Relaxed structures from a DFT study of C at the Σ3 (111)[1-10] symmetric tilt grain boundary in bcc Nb

They can include metastable forms and reference structures, such as a clean host or a free molecule. Learned potentials proposed many of the starting structures, and made any amorphous part.

A periodic cell (CNb112), relaxed in r2SCAN with the first 20 atoms held:
113
Lattice="9.3435 0 0 4.6718 8.0917 0 0 0 26.9223" pbc="T T T"
Nb 2.411 0.211 1.217
Nb 7.083 0.211 1.217
Nb 4.747 4.257 1.217
Nb 9.419 4.257 1.217
Nb 2.432 2.918 1.87
Nb 7.104 2.918 1.87
Nb 4.768 6.964 1.87
Nb 9.44 6.964 1.87
Nb 2.246 2.47 25.031
Nb 6.918 2.47 25.031
Nb 4.582 6.516 25.031
Nb 9.254 6.516 25.031
Nb 4.579 3.852 25.69
Nb 9.251 3.852 25.69
Nb 6.915 7.898 25.69
Nb 11.587 7.898 25.69
Nb 4.665 1.356 26.913
Nb 9.336 1.356 26.913
Nb 7.001 5.402 26.913
Nb 11.672 5.402 26.913
Nb 4.759 1.568 2.881
Nb 9.429 1.567 2.885
Nb 7.095 5.612 2.884
Nb 11.765 5.613 2.885
Nb 2.428 0.228 3.89
Nb 7.098 0.229 3.894
Nb 4.764 4.273 3.892
Nb 9.434 4.272 3.897
Nb 2.423 2.905 4.798
Nb 7.092 2.91 4.796
Nb 4.759 6.955 4.793
Nb 9.428 6.956 4.796
Nb 4.754 1.546 5.769
Nb 9.419 1.542 5.769
Nb 7.082 5.587 5.77
Nb 11.76 5.595 5.775
Nb 2.413 0.192 6.709
Nb 7.083 0.202 6.712
Nb 4.754 4.23 6.711
Nb 9.406 4.229 6.708
Nb 2.407 2.874 7.637
Nb 4.74 6.923 7.636
Nb 9.412 6.93 7.639
Nb 7.067 2.864 7.674
Nb 4.738 1.519 8.645
Nb 9.408 1.511 8.634
Nb 7.063 5.57 8.627
Nb 11.744 5.571 8.588
Nb 2.399 0.164 9.535
Nb 4.742 4.203 9.549
Nb 9.383 4.203 9.505
Nb 7.072 0.173 9.556
Nb 2.387 2.821 10.495
Nb 7.06 2.83 10.549
Nb 4.73 6.893 10.528
Nb 9.377 6.903 10.504
Nb 11.718 5.527 11.395
Nb 4.754 1.517 11.622
Nb 9.373 1.49 11.603
Nb 7.03 5.512 11.58
Nb 2.375 0.123 12.198
Nb 9.44 4.214 12.172
Nb 7.049 0.006 12.294
Nb 4.646 4.202 12.252
Nb 7.035 2.64 13.349
Nb 2.318 2.683 13.371
Nb 4.649 6.699 13.448
Nb 9.267 6.749 13.41
Nb 11.584 5.297 14.52
Nb 9.218 3.854 14.637
Nb 6.893 7.94 14.69
Nb 4.721 3.772 14.768
Nb 11.578 8.002 14.796
Nb 9.282 1.156 15.295
Nb 6.946 5.229 15.337
Nb 4.54 1.131 15.375
C 3.33 4.598 16.243
Nb 7.022 2.459 16.345
Nb 2.306 2.619 16.311
Nb 4.551 6.439 16.337
Nb 9.229 6.567 16.316
Nb 9.262 3.837 17.328
Nb 6.895 7.896 17.365
Nb 11.6 7.896 17.401
Nb 4.831 3.699 17.53
Nb 11.636 5.165 18.069
Nb 9.305 1.133 18.239
Nb 4.586 1.086 18.31
Nb 6.991 5.196 18.295
Nb 2.279 2.499 19.227
Nb 4.601 6.508 19.232
Nb 9.236 6.545 19.22
Nb 7.001 2.454 19.304
Nb 4.608 3.821 20.246
Nb 9.316 3.848 20.177
Nb 11.608 7.829 20.184
Nb 6.907 7.88 20.192
Nb 4.596 1.122 21.134
Nb 9.271 1.132 21.104
Nb 6.941 5.173 21.135
Nb 11.594 5.179 21.117
Nb 2.246 2.48 22.099
Nb 6.941 2.463 22.13
Nb 4.582 6.517 22.099
Nb 9.25 6.519 22.103
Nb 4.578 3.817 23.011
Nb 9.263 3.821 23.012
Nb 11.587 7.85 23.009
Nb 6.909 7.866 23.008
Nb 4.576 1.128 24.01
Nb 9.258 1.131 24.011
Nb 6.92 5.184 24.013
Nb 11.588 5.181 24.022

A periodic cell (Nb112), relaxed in r2SCAN with the first 20 atoms held:
112
Lattice="9.3435 0 0 4.6718 8.0917 0 0 0 26.9223" pbc="T T T"
Nb 2.411 0.211 1.217
Nb 7.083 0.211 1.217
Nb 4.747 4.257 1.217
Nb 9.419 4.257 1.217
Nb 2.432 2.918 1.87
Nb 7.104 2.918 1.87
Nb 4.768 6.964 1.87
Nb 9.44 6.964 1.87
Nb 2.246 2.47 25.031
Nb 6.918 2.47 25.031
Nb 4.582 6.516 25.031
Nb 9.254 6.516 25.031
Nb 4.579 3.852 25.69
Nb 9.251 3.852 25.69
Nb 6.915 7.898 25.69
Nb 11.587 7.898 25.69
Nb 4.665 1.356 26.913
Nb 9.336 1.356 26.913
Nb 7.001 5.402 26.913
Nb 11.672 5.402 26.913
Nb 4.761 1.565 2.887
Nb 9.432 1.565 2.889
Nb 7.097 5.61 2.89
Nb 11.768 5.61 2.891
Nb 2.433 0.223 3.895
Nb 7.104 0.222 3.898
Nb 4.77 4.268 3.899
Nb 9.44 4.268 3.901
Nb 2.431 2.899 4.807
Nb 7.101 2.901 4.799
Nb 4.768 6.948 4.802
Nb 9.436 6.948 4.805
Nb 4.767 1.535 5.78
Nb 9.428 1.533 5.781
Nb 7.096 5.577 5.78
Nb 11.772 5.584 5.786
Nb 2.427 0.181 6.719
Nb 7.098 0.187 6.725
Nb 4.773 4.22 6.722
Nb 9.421 4.218 6.721
Nb 7.085 2.849 7.686
Nb 2.425 2.862 7.652
Nb 4.759 6.909 7.656
Nb 9.429 6.913 7.655
Nb 9.422 1.499 8.65
Nb 7.087 5.551 8.646
Nb 11.768 5.552 8.612
Nb 4.762 1.504 8.657
Nb 2.421 0.15 9.548
Nb 9.404 4.182 9.526
Nb 7.093 0.154 9.575
Nb 4.777 4.184 9.559
Nb 2.415 2.811 10.508
Nb 4.759 6.875 10.546
Nb 9.412 6.877 10.525
Nb 7.079 2.811 10.586
Nb 11.753 5.499 11.431
Nb 4.778 1.483 11.628
Nb 9.392 1.469 11.614
Nb 7.072 5.506 11.614
Nb 2.42 0.117 12.203
Nb 9.457 4.173 12.211
Nb 7.079 -0.001 12.321
Nb 4.689 4.176 12.291
Nb 2.338 2.689 13.408
Nb 7.017 2.655 13.427
Nb 9.352 6.705 13.433
Nb 4.675 6.704 13.469
Nb 11.648 5.308 14.45
Nb 9.248 3.862 14.69
Nb 6.946 7.922 14.692
Nb 4.648 3.848 14.781
Nb 11.61 8.006 14.835
Nb 9.324 1.162 15.344
Nb 6.943 5.255 15.339
Nb 4.532 1.142 15.367
Nb 2.26 2.537 16.332
Nb 6.941 2.517 16.34
Nb 9.277 6.55 16.343
Nb 4.603 6.556 16.354
Nb 4.622 3.831 17.393
Nb 9.248 3.835 17.35
Nb 6.925 7.885 17.377
Nb 11.602 7.92 17.417
Nb 11.598 5.186 18.143
Nb 4.569 1.136 18.285
Nb 9.284 1.149 18.274
Nb 6.937 5.195 18.269
Nb 2.253 2.502 19.23
Nb 4.584 6.529 19.224
Nb 9.271 6.526 19.228
Nb 6.932 2.494 19.266
Nb 4.57 3.843 20.187
Nb 9.283 3.845 20.183
Nb 6.921 7.874 20.194
Nb 11.597 7.858 20.19
Nb 4.585 1.136 21.119
Nb 9.26 1.14 21.119
Nb 6.926 5.177 21.119
Nb 11.596 5.183 21.115
Nb 2.246 2.48 22.097
Nb 6.92 2.478 22.11
Nb 4.583 6.522 22.095
Nb 9.255 6.52 22.096
Nb 4.571 3.822 23.006
Nb 9.254 3.822 23.009
Nb 6.912 7.865 23.006
Nb 11.585 7.859 23.005
Nb 4.578 1.133 24.007
Nb 9.254 1.134 24.009
Nb 6.916 5.183 24.01
Nb 11.589 5.181 24.016

A periodic cell (CNb112), relaxed in r2SCAN with the first 20 atoms held:
113
Lattice="9.3435 0 0 4.6718 8.0917 0 0 0 26.9223" pbc="T T T"
Nb 2.411 0.211 1.217
Nb 7.083 0.211 1.217
Nb 4.747 4.257 1.217
Nb 9.419 4.257 1.217
Nb 2.432 2.918 1.87
Nb 7.104 2.918 1.87
Nb 4.768 6.964 1.87
Nb 9.44 6.964 1.87
Nb 2.246 2.47 25.031
Nb 6.918 2.47 25.031
Nb 4.582 6.516 25.031
Nb 9.254 6.516 25.031
Nb 4.579 3.852 25.69
Nb 9.251 3.852 25.69
Nb 6.915 7.898 25.69
Nb 11.587 7.898 25.69
Nb 4.665 1.356 26.913
Nb 9.336 1.356 26.913
Nb 7.001 5.402 26.913
Nb 11.672 5.402 26.913
Nb 4.764 1.561 2.883
Nb 9.438 1.564 2.885
Nb 7.102 5.609 2.886
Nb 11.772 5.61 2.88
Nb 2.443 0.22 3.895
Nb 7.111 0.222 3.89
Nb 4.776 4.263 3.889
Nb 9.45 4.268 3.894
Nb 2.446 2.9 4.794
Nb 7.114 2.899 4.79
Nb 4.773 6.941 4.795
Nb 9.454 6.947 4.796
Nb 4.781 1.533 5.768
Nb 9.446 1.539 5.768
Nb 7.116 5.57 5.77
Nb 11.786 5.578 5.77
Nb 2.447 0.176 6.704
Nb 7.108 0.184 6.711
Nb 4.779 4.205 6.709
Nb 9.465 4.229 6.708
Nb 7.126 2.865 7.645
Nb 4.763 6.895 7.617
Nb 2.45 2.858 7.651
Nb 9.457 6.91 7.655
Nb 4.795 1.508 8.65
Nb 9.445 1.509 8.604
Nb 7.11 5.529 8.606
Nb 11.796 5.55 8.638
Nb 2.435 0.129 9.451
Nb 7.105 0.162 9.544
Nb 9.483 4.203 9.521
Nb 4.783 4.155 9.553
Nb 2.444 2.798 10.545
Nb 4.72 6.825 10.474
Nb 9.437 6.872 10.525
Nb 7.153 2.842 10.551
Nb 9.43 1.525 11.547
Nb 7.128 5.451 11.542
Nb 11.775 5.516 11.577
Nb 4.754 1.429 11.75
Nb 6.86 8.038 12.074
Nb 7.155 0.11 12.219
Nb 4.783 4.145 12.231
Nb 9.513 4.177 12.193
Nb 9.277 6.835 13.43
C 3.635 0.717 13.482
Nb 2.405 2.543 13.47
Nb 7.053 2.683 13.454
Nb 4.568 6.633 13.494
Nb 9.26 3.886 14.63
Nb 4.587 3.853 14.705
Nb 6.771 7.86 14.741
Nb 11.55 7.932 14.686
Nb 9.193 1.161 15.331
Nb 6.881 5.195 15.342
Nb 11.539 5.198 15.317
Nb 4.532 1.168 15.391
Nb 2.209 2.502 16.387
Nb 6.94 2.53 16.365
Nb 4.516 6.533 16.407
Nb 9.21 6.554 16.365
Nb 9.225 3.843 17.345
Nb 4.552 3.836 17.383
Nb 6.867 7.878 17.411
Nb 11.546 7.879 17.37
Nb 4.562 1.141 18.319
Nb 9.218 1.14 18.282
Nb 6.89 5.182 18.286
Nb 11.547 5.181 18.264
Nb 2.219 2.491 19.262
Nb 6.914 2.494 19.259
Nb 4.55 6.529 19.266
Nb 9.23 6.526 19.262
Nb 4.562 3.832 20.195
Nb 9.236 3.831 20.193
Nb 6.893 7.874 20.198
Nb 11.569 7.871 20.195
Nb 4.571 1.135 21.135
Nb 9.235 1.135 21.137
Nb 6.904 5.178 21.138
Nb 11.568 5.176 21.136
Nb 2.23 2.475 22.108
Nb 6.905 2.476 22.109
Nb 4.564 6.519 22.106
Nb 9.239 6.519 22.112
Nb 4.566 3.819 23.011
Nb 9.237 3.817 23.015
Nb 6.9 7.863 23.013
Nb 11.574 7.861 23.014
Nb 4.575 1.134 24.017
Nb 9.247 1.133 24.021
Nb 6.911 5.18 24.021
Nb 11.582 5.179 24.024

A periodic cell (CNb112), relaxed in r2SCAN with the first 20 atoms held:
113
Lattice="9.3435 0 0 4.6718 8.0917 0 0 0 26.9223" pbc="T T T"
Nb 2.411 0.211 1.217
Nb 7.083 0.211 1.217
Nb 4.747 4.257 1.217
Nb 9.419 4.257 1.217
Nb 2.432 2.918 1.87
Nb 7.104 2.918 1.87
Nb 4.768 6.964 1.87
Nb 9.44 6.964 1.87
Nb 2.246 2.47 25.031
Nb 6.918 2.47 25.031
Nb 4.582 6.516 25.031
Nb 9.254 6.516 25.031
Nb 4.579 3.852 25.69
Nb 9.251 3.852 25.69
Nb 6.915 7.898 25.69
Nb 11.587 7.898 25.69
Nb 4.665 1.356 26.913
Nb 9.336 1.356 26.913
Nb 7.001 5.402 26.913
Nb 11.672 5.402 26.913
Nb 4.761 1.562 2.884
Nb 9.433 1.561 2.885
Nb 7.096 5.608 2.884
Nb 11.77 5.608 2.881
Nb 2.432 0.215 3.896
Nb 7.107 0.215 3.894
Nb 4.768 4.262 3.893
Nb 9.441 4.264 3.89
Nb 2.429 2.894 4.796
Nb 7.104 2.895 4.792
Nb 4.766 6.937 4.794
Nb 9.439 6.938 4.797
Nb 4.765 1.528 5.776
Nb 9.433 1.522 5.766
Nb 7.093 5.567 5.771
Nb 11.775 5.569 5.769
Nb 2.414 0.159 6.707
Nb 7.111 0.16 6.708
Nb 4.761 4.215 6.715
Nb 9.437 4.214 6.708
Nb 7.097 2.847 7.636
Nb 2.421 2.851 7.64
Nb 9.436 6.89 7.633
Nb 4.75 6.88 7.671
Nb 4.762 1.484 8.592
Nb 9.424 1.495 8.629
Nb 7.093 5.522 8.629
Nb 11.765 5.529 8.644
Nb 2.399 0.115 9.504
Nb 7.115 0.118 9.541
Nb 9.43 4.178 9.537
Nb 4.756 4.173 9.563
Nb 2.393 2.808 10.507
Nb 7.103 2.806 10.523
Nb 4.744 6.844 10.543
Nb 9.425 6.82 10.491
Nb 4.745 1.426 11.389
Nb 9.409 1.441 11.598
Nb 7.047 5.487 11.579
Nb 11.792 5.502 11.617
Nb 2.464 0.097 12.173
Nb 9.417 4.126 12.224
Nb 7.012 0.11 12.26
Nb 4.745 4.016 12.268
Nb 4.675 6.725 13.339
Nb 2.34 2.65 13.395
Nb 6.998 2.647 13.439
Nb 9.337 6.639 13.388
Nb 4.623 1.229 14.445
Nb 6.899 7.891 14.645
Nb 9.272 3.806 14.713
Nb 11.639 7.87 14.74
Nb 4.58 4.064 14.818
Nb 9.257 1.161 15.302
Nb 6.968 5.222 15.34
Nb 11.531 5.199 15.372
C 4.594 2.405 16.255
Nb 2.374 2.509 16.323
Nb 6.804 2.528 16.337
Nb 9.256 6.54 16.306
Nb 4.593 6.671 16.346
Nb 6.916 7.898 17.331
Nb 9.251 3.812 17.373
Nb 11.603 7.894 17.376
Nb 4.582 4.144 17.557
Nb 4.584 1.2 18.066
Nb 9.263 1.182 18.241
Nb 6.974 5.245 18.297
Nb 11.533 5.229 18.308
Nb 2.27 2.511 19.23
Nb 6.901 2.517 19.232
Nb 9.254 6.517 19.221
Nb 4.589 6.626 19.31
Nb 9.251 3.814 20.191
Nb 6.964 7.919 20.18
Nb 11.55 7.918 20.183
Nb 4.584 3.86 20.255
Nb 4.583 1.136 21.119
Nb 9.257 1.144 21.105
Nb 6.925 5.203 21.137
Nb 11.582 5.199 21.137
Nb 2.246 2.473 22.101
Nb 6.912 2.477 22.102
Nb 4.58 6.549 22.133
Nb 9.249 6.519 22.105
Nb 4.574 3.822 23.013
Nb 9.246 3.812 23.011
Nb 6.922 7.876 23.012
Nb 11.57 7.875 23.009
Nb 4.579 1.135 24.023
Nb 9.25 1.14 24.013
Nb 6.922 5.183 24.013
Nb 11.58 5.182 24.011

A periodic cell (Nb112), relaxed in r2SCAN with the first 20 atoms held:
112
Lattice="9.3435 0 0 4.6718 8.0917 0 0 0 26.9223" pbc="T T T"
Nb 2.411 0.211 1.217
Nb 7.083 0.211 1.217
Nb 4.747 4.257 1.217
Nb 9.419 4.257 1.217
Nb 2.432 2.918 1.87
Nb 7.104 2.918 1.87
Nb 4.768 6.964 1.87
Nb 9.44 6.964 1.87
Nb 2.246 2.47 25.031
Nb 6.918 2.47 25.031
Nb 4.582 6.516 25.031
Nb 9.254 6.516 25.031
Nb 4.579 3.852 25.69
Nb 9.251 3.852 25.69
Nb 6.915 7.898 25.69
Nb 11.587 7.898 25.69
Nb 4.665 1.356 26.913
Nb 9.336 1.356 26.913
Nb 7.001 5.402 26.913
Nb 11.672 5.402 26.913
Nb 4.76 1.565 2.891
Nb 9.432 1.565 2.89
Nb 7.096 5.611 2.889
Nb 11.768 5.611 2.887
Nb 2.43 0.223 3.901
Nb 7.104 0.223 3.899
Nb 4.767 4.269 3.898
Nb 9.439 4.27 3.896
Nb 2.426 2.904 4.804
Nb 7.102 2.904 4.802
Nb 4.763 6.948 4.799
Nb 9.436 6.946 4.807
Nb 4.761 1.54 5.786
Nb 9.429 1.533 5.78
Nb 7.09 5.58 5.781
Nb 11.772 5.583 5.78
Nb 2.409 0.174 6.72
Nb 7.105 0.176 6.722
Nb 4.758 4.235 6.724
Nb 9.431 4.229 6.719
Nb 2.417 2.869 7.655
Nb 7.09 2.866 7.655
Nb 4.746 6.897 7.686
Nb 9.428 6.911 7.651
Nb 4.754 1.51 8.612
Nb 9.418 1.508 8.646
Nb 7.08 5.547 8.65
Nb 11.765 5.552 8.656
Nb 2.39 0.14 9.527
Nb 9.423 4.198 9.547
Nb 7.107 0.142 9.557
Nb 4.751 4.203 9.577
Nb 2.398 2.834 10.526
Nb 7.087 2.833 10.545
Nb 9.416 6.86 10.505
Nb 4.737 6.859 10.588
Nb 4.737 1.459 11.431
Nb 9.401 1.465 11.615
Nb 7.048 5.518 11.614
Nb 11.779 5.531 11.626
Nb 2.443 0.129 12.213
Nb 9.42 4.165 12.201
Nb 7.016 0.133 12.283
Nb 4.736 4.049 12.331
Nb 2.34 2.659 13.438
Nb 4.678 6.698 13.429
Nb 9.343 6.735 13.404
Nb 7.008 2.659 13.468
Nb 4.641 1.256 14.449
Nb 9.282 3.874 14.691
Nb 6.911 7.908 14.691
Nb 4.603 3.95 14.847
Nb 11.662 7.892 14.77
Nb 9.278 1.209 15.343
Nb 6.989 5.207 15.342
Nb 11.541 5.189 15.364
Nb 2.268 2.503 16.346
Nb 4.604 6.563 16.339
Nb 9.268 6.583 16.328
Nb 6.939 2.51 16.355
Nb 9.261 3.841 17.376
Nb 4.594 3.878 17.425
Nb 6.912 7.882 17.35
Nb 11.627 7.879 17.386
Nb 4.59 1.142 18.143
Nb 9.27 1.152 18.269
Nb 6.949 5.198 18.275
Nb 11.574 5.186 18.285
Nb 2.261 2.482 19.228
Nb 6.92 2.486 19.225
Nb 9.26 6.551 19.228
Nb 4.595 6.543 19.266
Nb 4.588 3.816 20.192
Nb 9.256 3.831 20.194
Nb 6.947 7.893 20.183
Nb 11.576 7.891 20.186
Nb 4.588 1.138 21.114
Nb 9.26 1.132 21.118
Nb 6.924 5.188 21.12
Nb 11.591 5.185 21.119
Nb 2.247 2.475 22.096
Nb 6.919 2.477 22.095
Nb 4.583 6.525 22.11
Nb 9.253 6.527 22.098
Nb 4.577 3.814 23.006
Nb 9.248 3.819 23.006
Nb 6.918 7.869 23.009
Nb 11.578 7.869 23.006
Nb 4.581 1.136 24.016
Nb 9.252 1.137 24.01
Nb 6.918 5.181 24.009
Nb 11.585 5.18 24.007

A periodic cell (CNb111), relaxed in r2SCAN with the first 20 atoms held:
112
Lattice="9.3435 0 0 4.6718 8.0917 0 0 0 26.9223" pbc="T T T"
Nb 2.411 0.211 1.217
Nb 7.083 0.211 1.217
Nb 4.747 4.257 1.217
Nb 9.419 4.257 1.217
Nb 2.432 2.918 1.87
Nb 7.104 2.918 1.87
Nb 4.768 6.964 1.87
Nb 9.44 6.964 1.87
Nb 2.246 2.47 25.031
Nb 6.918 2.47 25.031
Nb 4.582 6.516 25.031
Nb 9.254 6.516 25.031
Nb 4.579 3.852 25.69
Nb 9.251 3.852 25.69
Nb 6.915 7.898 25.69
Nb 11.587 7.898 25.69
Nb 4.665 1.356 26.913
Nb 9.336 1.356 26.913
Nb 7.001 5.402 26.913
Nb 11.672 5.402 26.913
Nb 4.761 1.567 2.906
Nb 9.434 1.569 2.917
Nb 7.096 5.615 2.904
Nb 11.768 5.618 2.905
Nb 2.432 0.231 3.923
Nb 7.103 0.231 3.922
Nb 4.773 4.28 3.911
Nb 9.442 4.281 3.919
Nb 2.436 2.918 4.828
Nb 7.104 2.914 4.825
Nb 4.767 6.961 4.829
Nb 9.437 6.959 4.842
Nb 9.434 1.549 5.832
Nb 4.767 1.557 5.814
Nb 7.095 5.593 5.812
Nb 11.779 5.6 5.814
Nb 2.428 0.19 6.77
Nb 7.098 0.194 6.775
Nb 4.776 4.254 6.757
Nb 9.437 4.259 6.767
Nb 2.455 2.909 7.699
Nb 7.082 2.897 7.714
Nb 4.756 6.905 7.734
Nb 9.431 6.935 7.728
Nb 9.435 1.532 8.663
Nb 4.766 1.563 8.691
Nb 7.071 5.558 8.738
Nb 11.794 5.578 8.715
Nb 2.422 0.178 9.586
Nb 7.092 0.177 9.627
Nb 9.44 4.226 9.592
Nb 4.781 4.235 9.709
Nb 2.489 2.907 10.601
Nb 7.067 2.876 10.619
Nb 9.409 6.902 10.582
Nb 4.746 6.863 10.655
Nb 9.396 1.482 11.536
Nb 4.769 1.567 11.609
Nb 11.797 5.561 11.719
Nb 7.035 5.497 11.835
Nb 2.436 0.21 12.223
Nb 9.495 4.175 12.217
Nb 7.013 0.146 12.362
Nb 4.754 4.118 12.937
Nb 9.261 6.765 13.449
Nb 4.624 6.853 13.433
Nb 7.174 2.642 13.495
Nb 2.279 2.722 13.49
Nb 9.22 4.024 14.73
Nb 6.896 7.951 14.673
Nb 4.497 1.593 14.757
C 5.616 3.369 14.925
Nb 11.4 7.908 14.899
Nb 11.623 5.179 15.059
Nb 6.727 5.171 15.188
Nb 9.216 1.176 15.262
Nb 2.16 2.507 16.338
Nb 4.541 6.552 16.253
Nb 9.178 6.631 16.347
Nb 7.024 2.404 16.409
Nb 4.608 3.791 16.943
Nb 6.855 7.871 17.293
Nb 9.247 3.861 17.364
Nb 11.642 7.803 17.444
Nb 4.582 1.161 18.067
Nb 11.577 5.141 18.166
Nb 6.887 5.154 18.173
Nb 9.276 1.115 18.29
Nb 2.29 2.495 19.177
Nb 6.891 2.47 19.226
Nb 4.582 6.442 19.19
Nb 9.227 6.542 19.195
Nb 4.576 3.795 20.101
Nb 9.248 3.83 20.149
Nb 6.923 7.865 20.123
Nb 11.583 7.846 20.166
Nb 4.571 1.139 21.067
Nb 9.262 1.115 21.119
Nb 6.893 5.17 21.076
Nb 11.594 5.159 21.091
Nb 2.247 2.473 22.073
Nb 6.905 2.47 22.075
Nb 4.581 6.495 22.091
Nb 9.239 6.523 22.059
Nb 4.571 3.804 22.993
Nb 9.244 3.825 22.978
Nb 6.916 7.859 22.979
Nb 11.574 7.856 22.982
Nb 4.575 1.133 24.006
Nb 9.253 1.135 23.981
Nb 6.915 5.179 23.997
Nb 11.584 5.177 23.999

A periodic cell (Nb112), relaxed in r2SCAN with the first 20 atoms held:
112
Lattice="9.3435 0 0 4.6718 8.0917 0 0 0 26.9223" pbc="T T T"
Nb 2.411 0.211 1.217
Nb 7.083 0.211 1.217
Nb 4.747 4.257 1.217
Nb 9.419 4.257 1.217
Nb 2.432 2.918 1.87
Nb 7.104 2.918 1.87
Nb 4.768 6.964 1.87
Nb 9.44 6.964 1.87
Nb 2.246 2.47 25.031
Nb 6.918 2.47 25.031
Nb 4.582 6.516 25.031
Nb 9.254 6.516 25.031
Nb 4.579 3.852 25.69
Nb 9.251 3.852 25.69
Nb 6.915 7.898 25.69
Nb 11.587 7.898 25.69
Nb 4.665 1.356 26.913
Nb 9.336 1.356 26.913
Nb 7.001 5.402 26.913
Nb 11.672 5.402 26.913
Nb 4.764 1.574 2.888
Nb 9.435 1.574 2.888
Nb 7.1 5.62 2.888
Nb 11.771 5.62 2.888
Nb 2.439 0.241 3.898
Nb 7.111 0.241 3.898
Nb 4.775 4.287 3.898
Nb 9.447 4.287 3.898
Nb 2.439 2.929 4.804
Nb 7.111 2.929 4.804
Nb 4.775 6.975 4.804
Nb 9.447 6.975 4.803
Nb 4.773 1.571 5.781
Nb 9.444 1.572 5.781
Nb 7.109 5.617 5.781
Nb 11.78 5.617 5.781
Nb 2.439 0.225 6.722
Nb 7.11 0.224 6.722
Nb 4.775 4.27 6.722
Nb 9.446 4.271 6.722
Nb 2.437 2.913 7.661
Nb 7.108 2.913 7.66
Nb 4.772 6.959 7.66
Nb 9.444 6.959 7.661
Nb 4.775 1.566 8.64
Nb 9.447 1.567 8.639
Nb 7.111 5.612 8.639
Nb 11.782 5.612 8.64
Nb 2.443 0.217 9.545
Nb 7.114 0.215 9.545
Nb 4.779 4.262 9.546
Nb 9.45 4.262 9.545
Nb 2.437 2.893 10.554
Nb 7.109 2.892 10.553
Nb 4.773 6.938 10.552
Nb 9.444 6.938 10.553
Nb 4.769 1.55 11.575
Nb 9.44 1.551 11.573
Nb 7.104 5.596 11.574
Nb 11.776 5.596 11.575
Nb 2.437 0.167 12.225
Nb 7.109 0.166 12.226
Nb 4.773 4.213 12.227
Nb 9.444 4.212 12.227
Nb 2.341 2.658 13.454
Nb 7.012 2.658 13.454
Nb 4.676 6.704 13.453
Nb 9.348 6.703 13.453
Nb 4.588 3.807 14.679
Nb 9.259 3.805 14.678
Nb 6.922 7.851 14.677
Nb 11.593 7.852 14.678
Nb 4.564 1.1 15.326
Nb 9.236 1.098 15.327
Nb 6.901 5.145 15.328
Nb 11.573 5.144 15.327
Nb 2.235 2.444 16.349
Nb 4.57 6.49 16.35
Nb 9.242 6.489 16.349
Nb 6.907 2.444 16.35
Nb 4.56 3.778 17.359
Nb 9.233 3.777 17.358
Nb 6.896 7.823 17.358
Nb 11.568 7.823 17.358
Nb 4.562 1.09 18.264
Nb 9.234 1.09 18.264
Nb 6.899 5.136 18.265
Nb 11.57 5.136 18.264
Nb 2.231 2.446 19.242
Nb 6.902 2.447 19.242
Nb 4.566 6.493 19.242
Nb 9.237 6.493 19.242
Nb 4.566 3.794 20.183
Nb 9.238 3.794 20.183
Nb 6.901 7.84 20.183
Nb 11.573 7.84 20.183
Nb 4.568 1.105 21.122
Nb 9.24 1.106 21.121
Nb 6.904 5.151 21.122
Nb 11.576 5.151 21.122
Nb 2.233 2.453 22.099
Nb 6.905 2.453 22.099
Nb 4.569 6.499 22.099
Nb 9.241 6.499 22.099
Nb 4.567 3.803 23.007
Nb 9.239 3.803 23.007
Nb 6.903 7.849 23.007
Nb 11.575 7.849 23.007
Nb 4.576 1.127 24.014
Nb 9.248 1.127 24.014
Nb 6.912 5.173 24.014
Nb 11.583 5.173 24.014
